Relaxed point defects in V8GaC4 (C2/m)

Each is one defect in a periodic cell, named by the atoms that it adds and removes. Nearby atoms may have rearranged, and its site needn't be the most stable one. Unless it was free, the lattice is the bulk crystal's, which may come from another functional.

Ge in place of one V atom (C20Ga5GeV39), relaxed in r2SCAN:
65
Lattice="-5.9116 0 7.3567 -6.8654 7.1544 -0.0112 -6.8654 -7.1544 -0.0112" pbc="T T T"
Ga -6.866 -4.317 -0.012
Ga -6.866 4.317 -0.012
Ga -6.832 -1.552 0.132
Ga -6.832 1.552 0.132
V -11.362 -1.415 0.531
V -11.362 1.415 0.531
V -4.518 -2.877 0.556
V -4.526 0 0.557
V -4.518 2.877 0.556
C -10.148 -2.851 1.197
C -3.303 -1.449 1.21
C -10.125 0 1.207
C -3.303 1.449 1.21
C -10.148 2.851 1.197
V -8.904 -4.283 1.828
V -8.889 -1.434 1.839
V -2.092 0 1.795
V -8.889 1.434 1.839
V -8.904 4.283 1.828
V -13.402 -1.434 2.435
V -13.402 1.434 2.435
V -6.538 -2.88 2.496
V -6.549 0 2.467
V -6.538 2.88 2.496
V -10.952 -2.898 3.05
V -10.999 0 3.034
V -10.952 2.898 3.05
V -4.1 -1.422 3.07
V -4.1 1.422 3.07
C -14.486 0 3.228
C -7.597 -4.305 3.381
C -7.597 -1.436 3.395
C -7.597 1.436 3.395
C -7.597 4.305 3.381
C -12.045 -1.452 3.899
C -12.045 1.452 3.899
C -12.046 -4.3 3.965
C -5.182 0 3.962
C -12.046 4.3 3.965
V -15.497 -1.4 4.244
V -15.497 1.4 4.244
V -8.675 -2.868 4.277
V -8.681 0 4.279
V -8.675 2.868 4.277
V -13.095 -2.834 4.855
V -6.241 -1.425 4.875
V -6.241 1.425 4.875
V -13.095 2.834 4.855
Ge -13.063 0 5.169
V -10.736 -4.307 5.497
V -10.78 -1.418 5.487
V -17.6 0 5.488
V -10.78 1.418 5.487
V -10.736 4.307 5.497
C -9.523 -2.854 6.116
C -16.338 -1.427 6.097
C -9.509 0 6.126
C -16.338 1.427 6.097
C -9.523 2.854 6.116
V -15.138 -2.883 6.766
V -8.282 -1.437 6.777
V -15.109 0 6.773
V -8.282 1.437 6.777
V -15.138 2.883 6.766
Ga -5.918 0 7.328

Ge in place of one Ga atom (C20Ga4GeV40), relaxed in r2SCAN:
65
Lattice="-5.9116 0 7.3567 -6.8654 7.1544 -0.0112 -6.8654 -7.1544 -0.0112" pbc="T T T"
Ga -6.861 -4.25 -0.01
Ga -6.861 -1.419 -0.01
Ge -13.727 0.002 -0.02
Ga -6.861 1.424 -0.01
Ga -6.861 4.255 -0.009
V -4.502 -2.856 0.56
V -11.377 -1.431 0.552
V -4.502 0.003 0.562
V -11.378 1.434 0.553
V -4.502 2.86 0.56
C -10.141 -2.859 1.211
C -3.267 -1.427 1.224
C -10.143 0.002 1.211
C -3.266 1.431 1.224
C -10.142 2.863 1.212
V -8.891 -4.287 1.835
V -8.892 -1.427 1.833
V -2.002 0.002 1.827
V -8.893 1.431 1.833
V -8.891 4.292 1.835
V -6.533 -2.857 2.473
V -13.402 -1.423 2.454
V -6.533 0.002 2.469
V -13.401 1.427 2.454
V -6.533 2.862 2.472
V -10.966 -2.86 3.06
V -4.096 -1.428 3.073
V -10.97 0.002 3.06
V -4.096 1.432 3.073
V -10.967 2.863 3.06
C -7.59 -4.292 3.383
C -7.591 -1.429 3.386
C -14.459 0.002 3.383
C -7.59 1.433 3.384
C -7.59 4.296 3.383
C -12.045 -4.292 3.954
C -12.044 -1.429 3.952
C -5.176 0.002 3.956
C -12.044 1.433 3.953
C -12.045 4.296 3.953
V -8.668 -2.86 4.277
V -15.54 -1.429 4.264
V -8.664 0.002 4.276
V -15.54 1.433 4.264
V -8.668 2.863 4.277
V -13.101 -2.857 4.864
V -6.233 -1.425 4.884
V -13.101 0.002 4.868
V -6.234 1.429 4.884
V -13.102 2.861 4.864
V -10.743 -4.287 5.502
V -10.742 -1.427 5.504
V -17.632 0.003 5.51
V -10.742 1.431 5.504
V -10.743 4.292 5.502
C -9.493 -2.858 6.126
C -16.368 -1.426 6.113
C -9.491 0.002 6.125
C -16.369 1.431 6.113
C -9.493 2.863 6.125
V -15.133 -2.856 6.776
V -8.258 -1.43 6.785
V -15.133 0.003 6.774
V -8.257 1.434 6.784
V -15.133 2.86 6.777

Ge in place of one C atom (C19Ga5GeV40), relaxed in r2SCAN:
65
Lattice="-5.9116 0 7.3567 -6.8654 7.1544 -0.0112 -6.8654 -7.1544 -0.0112" pbc="T T T"
Ga -6.862 -4.297 -0.01
Ga -6.86 -1.466 -0.002
Ga -6.86 1.466 -0.002
Ga -6.862 4.297 -0.01
V -4.524 0 0.54
V -4.494 -2.864 0.557
V -11.373 -1.445 0.556
V -11.373 1.445 0.556
V -4.494 2.864 0.557
C -10.141 -2.853 1.218
C -3.28 -1.435 1.222
C -10.134 0 1.181
C -3.28 1.435 1.222
C -10.141 2.853 1.218
V -2.04 0 1.738
V -8.886 -4.277 1.81
V -8.883 -1.413 1.806
V -8.883 1.413 1.806
V -8.886 4.277 1.81
V -6.509 -2.805 2.432
V -13.388 -1.415 2.445
V -13.388 1.415 2.445
V -6.509 2.805 2.432
V -6.51 0 2.456
V -10.961 0 3.049
V -10.92 -2.882 3.083
V -4.152 -1.455 3.051
V -4.152 1.455 3.051
V -10.92 2.882 3.083
C -7.526 -4.189 3.295
C -7.562 -1.389 3.341
C -7.562 1.389 3.341
C -7.526 4.189 3.295
C -12.028 -1.451 3.928
Ge -14.784 0 3.858
C -12.028 1.451 3.928
C -12.061 -4.295 3.958
C -5.166 0 3.96
C -12.061 4.295 3.958
V -8.911 -5.187 4.303
V -8.641 -2.756 4.283
V -8.657 0 4.263
V -8.641 2.756 4.283
V -8.911 5.187 4.303
V -13.129 -2.873 4.82
V -13.129 2.873 4.82
V -6.239 -1.414 4.877
V -6.239 1.414 4.877
V -12.822 0 5.063
V -10.794 -4.25 5.533
V -10.727 -1.425 5.501
V -17.571 0 5.453
V -10.727 1.425 5.501
V -10.794 4.25 5.533
C -9.49 -2.839 6.124
C -16.394 -1.457 6.13
C -9.482 0 6.116
C -16.394 1.457 6.13
C -9.49 2.839 6.124
V -15.139 0 6.688
V -15.127 -2.905 6.785
V -8.246 -1.411 6.78
V -8.246 1.411 6.78
V -15.127 2.905 6.785
Ga -19.61 0 7.328
